Relaxed surfaces of BN (Fmm2)

Miller indices refer to the conventional cell with roughly a = 2.5 Å, b = 7.0 Å, c = 4.3 Å. A slab's termination, or an adsorbate's site, needn't be the most stable one. Unless it was free, the lattice is the bulk crystal's, which may come from another functional.

A (010) slab (5 B and 5 N atoms), relaxed in r2SCAN+rVV10:
10
Lattice="2.502 0 0 -1.251 2.1634 0 0 0 26.3538" pbc="T T F"
N 1.251 0.72 6.585
B -1.251 2.163 6.587
B 1.251 0.001 9.885
N 0 0.722 9.885
N 1.251 0.72 13.177
B 1.251 2.163 13.177
B 1.251 0.001 16.469
N 0 0.722 16.469
N 1.251 0.72 19.769
B -1.251 2.163 19.767
